Relaxed structures from a DFT study of C2H6 adsorbed on Si-terminated Mo5Si3(110)

They can include metastable forms and reference structures, such as a clean host or a free molecule. Learned potentials proposed many of the starting structures, and made any amorphous part.

A slab (C2H6Mo30Si24), relaxed in rev-vdW-DF2 with the first 21 atoms held:
62
Lattice="10.0396 0 0 -0.743 10.012 0 0 0 25" pbc="T T F"
Si 9.141 0.834 6
Si 7.344 2.503 6
Si 5.547 4.172 6
Si 3.75 5.84 6
Si 1.953 7.509 6
Si 0.156 9.178 6
Mo 6.842 0.161 7.01
Mo 1.4 1.508 7.01
Mo 3.248 3.498 7.01
Mo 7.846 4.845 7.01
Mo -0.346 6.835 7.01
Mo 4.251 8.183 7.01
Si 4.121 0.834 7.129
Si 0.527 4.172 7.129
Si 6.973 7.509 7.129
Mo 8.93 2.409 8.058
Mo 5.758 2.597 8.058
Mo 5.335 5.746 8.058
Mo 2.164 5.935 8.058
Mo 1.741 9.083 8.058
Mo 8.61 9.272 8.058
Mo 5.003 0.016 9.431
Si 0.776 0.835 9.376
Si 7.466 0.833 9.377
Mo 3.24 1.652 9.43
Mo 1.408 3.354 9.432
Si 3.873 4.17 9.376
Si 7.222 4.173 9.377
Mo -0.354 4.99 9.433
Mo 7.854 6.691 9.433
Si 0.279 7.507 9.377
Si 3.627 7.51 9.376
Mo 6.092 8.327 9.433
Mo 8.946 2.427 10.723
Mo 5.742 2.58 10.724
Mo 5.354 5.765 10.723
Mo 2.147 5.917 10.723
Mo 1.758 9.101 10.724
Mo 8.592 9.252 10.723
Mo 6.841 0.158 11.734
Mo 1.401 1.509 11.731
Mo 3.247 3.497 11.732
Mo 7.847 4.846 11.735
Mo -0.347 6.835 11.735
Mo 4.254 8.184 11.734
Si 4.122 0.834 11.843
Si 0.526 4.173 11.85
Si 6.973 7.508 11.853
Si 9.141 0.834 12.753
Si 7.344 2.502 12.756
Si 5.546 4.172 12.755
Si 3.751 5.84 12.753
Si 1.954 7.51 12.756
Si 0.156 9.179 12.755
H 2.382 2.525 14.737
H 3.469 0.245 15.033
H 4.706 1.517 14.987
C 3.847 1.135 15.563
C 2.763 2.196 15.719
H 3.143 3.089 16.237
H 1.903 1.814 16.291
H 4.229 0.799 16.539

A slab (C2H6Mo30Si24), relaxed in rev-vdW-DF2 with the first 21 atoms held:
62
Lattice="10.0396 0 0 -0.743 10.012 0 0 0 25" pbc="T T F"
Si 9.141 0.834 6
Si 7.344 2.503 6
Si 5.547 4.172 6
Si 3.75 5.84 6
Si 1.953 7.509 6
Si 0.156 9.178 6
Mo 6.842 0.161 7.01
Mo 1.4 1.508 7.01
Mo 3.248 3.498 7.01
Mo 7.846 4.845 7.01
Mo -0.346 6.835 7.01
Mo 4.251 8.183 7.01
Si 4.121 0.834 7.129
Si 0.527 4.172 7.129
Si 6.973 7.509 7.129
Mo 8.93 2.409 8.058
Mo 5.758 2.597 8.058
Mo 5.335 5.746 8.058
Mo 2.164 5.935 8.058
Mo 1.741 9.083 8.058
Mo 8.61 9.272 8.058
Mo 5.002 0.016 9.431
Si 0.776 0.835 9.377
Si 7.466 0.833 9.377
Mo 3.24 1.652 9.432
Mo 1.408 3.354 9.433
Si 3.873 4.17 9.377
Si 7.221 4.173 9.377
Mo -0.354 4.99 9.433
Mo 7.853 6.691 9.433
Si 0.278 7.508 9.377
Si 3.627 7.511 9.377
Mo 6.092 8.327 9.433
Mo 8.947 2.427 10.723
Mo 5.742 2.58 10.724
Mo 5.352 5.765 10.723
Mo 2.147 5.915 10.722
Mo 1.758 9.101 10.724
Mo 8.592 9.253 10.723
Mo 6.84 0.158 11.734
Mo 1.402 1.51 11.735
Mo 3.245 3.496 11.735
Mo 7.847 4.848 11.735
Mo -0.348 6.833 11.735
Mo 4.254 8.185 11.735
Si 4.121 0.834 11.847
Si 0.527 4.171 11.852
Si 6.972 7.509 11.852
Si 9.141 0.834 12.753
Si 7.346 2.504 12.751
Si 5.547 4.174 12.751
Si 3.75 5.84 12.754
Si 1.952 7.507 12.751
Si 0.154 9.177 12.752
H 5.106 1.65 14.828
H 3.093 0.089 14.889
H 3.786 9.314 15.575
C 3.819 0.132 15.717
C 4.534 1.479 15.754
H 3.821 2.312 15.857
H 5.243 1.538 16.593
H 2.522 9.954 16.649

A slab (C2H6Mo30Si24), relaxed in rev-vdW-DF2 with the first 21 atoms held:
62
Lattice="10.0396 0 0 -0.743 10.012 0 0 0 25" pbc="T T F"
Si 9.141 0.834 6
Si 7.344 2.503 6
Si 5.547 4.172 6
Si 3.75 5.84 6
Si 1.953 7.509 6
Si 0.156 9.178 6
Mo 6.842 0.161 7.01
Mo 1.4 1.508 7.01
Mo 3.248 3.498 7.01
Mo 7.846 4.845 7.01
Mo -0.346 6.835 7.01
Mo 4.251 8.183 7.01
Si 4.121 0.834 7.129
Si 0.527 4.172 7.129
Si 6.973 7.509 7.129
Mo 8.93 2.409 8.058
Mo 5.758 2.597 8.058
Mo 5.335 5.746 8.058
Mo 2.164 5.935 8.058
Mo 1.741 9.083 8.058
Mo 8.61 9.272 8.058
Mo 5.002 0.017 9.432
Si 0.776 0.835 9.377
Si 7.467 0.833 9.376
Mo 3.24 1.652 9.433
Mo 1.408 3.353 9.433
Si 3.873 4.17 9.377
Si 7.221 4.173 9.377
Mo -0.354 4.989 9.433
Mo 7.854 6.691 9.431
Si 0.278 7.507 9.376
Si 3.627 7.51 9.376
Mo 6.091 8.327 9.43
Mo 8.948 2.427 10.723
Mo 5.741 2.579 10.723
Mo 5.352 5.763 10.724
Mo 2.146 5.915 10.723
Mo 1.757 9.101 10.723
Mo 8.593 9.254 10.724
Mo 6.841 0.16 11.73
Mo 1.401 1.508 11.736
Mo 3.247 3.497 11.735
Mo 7.848 4.847 11.734
Mo -0.348 6.833 11.734
Mo 4.252 8.184 11.732
Si 4.12 0.835 11.85
Si 6.973 7.508 11.844
Si 0.527 4.171 11.853
Si 9.14 0.833 12.755
Si 7.344 2.503 12.753
Si 5.547 4.172 12.756
Si 3.749 5.841 12.755
Si 1.952 7.507 12.753
Si 0.155 9.177 12.756
H 5.11 9.103 14.732
H 6.228 6.833 15.007
H 7.439 8.13 15.04
C 6.569 7.715 15.573
C 5.457 8.75 15.718
H 4.583 8.334 16.241
H 5.797 9.633 16.279
H 6.921 7.361 16.554

A slab (C2H6Mo30Si24), relaxed in rev-vdW-DF2 with the first 21 atoms held:
62
Lattice="10.0396 0 0 -0.743 10.012 0 0 0 25" pbc="T T F"
Si 9.141 0.834 6
Si 7.344 2.503 6
Si 5.547 4.172 6
Si 3.75 5.84 6
Si 1.953 7.509 6
Si 0.156 9.178 6
Mo 6.842 0.161 7.01
Mo 1.4 1.508 7.01
Mo 3.248 3.498 7.01
Mo 7.846 4.845 7.01
Mo -0.346 6.835 7.01
Mo 4.251 8.183 7.01
Si 4.121 0.834 7.129
Si 0.527 4.172 7.129
Si 6.973 7.509 7.129
Mo 8.93 2.409 8.058
Mo 5.758 2.597 8.058
Mo 5.335 5.746 8.058
Mo 2.164 5.935 8.058
Mo 1.741 9.083 8.058
Mo 8.61 9.272 8.058
Mo 5.002 0.016 9.43
Si 0.776 0.836 9.376
Si 7.467 0.833 9.376
Mo 3.24 1.653 9.431
Mo 1.408 3.354 9.433
Si 3.872 4.17 9.376
Si 7.221 4.173 9.377
Mo -0.354 4.99 9.433
Mo 7.854 6.691 9.433
Si 0.278 7.508 9.377
Si 3.627 7.51 9.376
Mo 6.092 8.327 9.432
Mo 8.947 2.428 10.723
Mo 5.742 2.58 10.724
Mo 5.352 5.764 10.723
Mo 2.146 5.916 10.723
Mo 1.758 9.101 10.724
Mo 8.593 9.254 10.723
Mo 6.842 0.159 11.73
Mo 1.401 1.51 11.734
Mo 3.246 3.496 11.734
Mo 7.846 4.846 11.735
Mo -0.347 6.835 11.735
Mo 4.253 8.183 11.732
Si 4.121 0.835 11.844
Si 6.974 7.508 11.85
Si 0.527 4.172 11.853
Si 9.141 0.835 12.753
Si 7.343 2.502 12.755
Si 5.546 4.171 12.756
Si 3.749 5.84 12.753
Si 1.953 7.509 12.755
Si 0.156 9.178 12.756
H 5.1 9.111 14.731
H 3.555 0.175 15.027
H 4.827 1.413 15.016
C 4.439 0.543 15.572
C 4.757 9.469 15.717
H 4.369 8.596 16.264
H 5.643 9.838 16.255
H 4.095 0.906 16.552

A slab (C2H6Mo30Si24), relaxed in rev-vdW-DF2 with the first 21 atoms held:
62
Lattice="10.0396 0 0 -0.743 10.012 0 0 0 25" pbc="T T F"
Si 9.141 0.834 6
Si 7.344 2.503 6
Si 5.547 4.172 6
Si 3.75 5.84 6
Si 1.953 7.509 6
Si 0.156 9.178 6
Mo 6.842 0.161 7.01
Mo 1.4 1.508 7.01
Mo 3.248 3.498 7.01
Mo 7.846 4.845 7.01
Mo -0.346 6.835 7.01
Mo 4.251 8.183 7.01
Si 4.121 0.834 7.129
Si 0.527 4.172 7.129
Si 6.973 7.509 7.129
Mo 8.93 2.409 8.058
Mo 5.758 2.597 8.058
Mo 5.335 5.746 8.058
Mo 2.164 5.935 8.058
Mo 1.741 9.083 8.058
Mo 8.61 9.272 8.058
Mo 5.002 0.017 9.433
Si 0.776 0.836 9.377
Si 7.466 0.833 9.376
Mo 3.24 1.652 9.433
Mo 1.408 3.353 9.433
Si 3.872 4.171 9.377
Si 7.221 4.173 9.376
Mo -0.353 4.989 9.432
Mo 7.854 6.691 9.43
Si 0.278 7.508 9.376
Si 3.627 7.51 9.376
Mo 6.091 8.328 9.431
Mo 8.947 2.426 10.723
Mo 5.74 2.579 10.723
Mo 5.352 5.764 10.724
Mo 2.148 5.917 10.723
Mo 1.759 9.103 10.723
Mo 8.593 9.254 10.724
Mo 6.84 0.159 11.734
Mo 1.401 1.509 11.735
Mo 3.247 3.497 11.735
Mo 7.847 4.846 11.731
Mo -0.347 6.834 11.731
Mo 4.253 8.185 11.734
Si 0.528 4.171 11.85
Si 6.972 7.51 11.843
Si 4.121 0.835 11.853
Si 9.14 0.834 12.756
Si 7.343 2.503 12.753
Si 5.548 4.172 12.755
Si 3.75 5.841 12.756
Si 1.952 7.51 12.753
Si 0.155 9.177 12.755
H 8.774 5.895 14.74
H 6.426 6.824 15.038
H 7.611 8.145 14.991
C 7.288 7.262 15.567
C 8.42 6.252 15.722
H 9.286 6.691 16.241
H 8.098 5.368 16.293
H 6.928 7.62 16.543
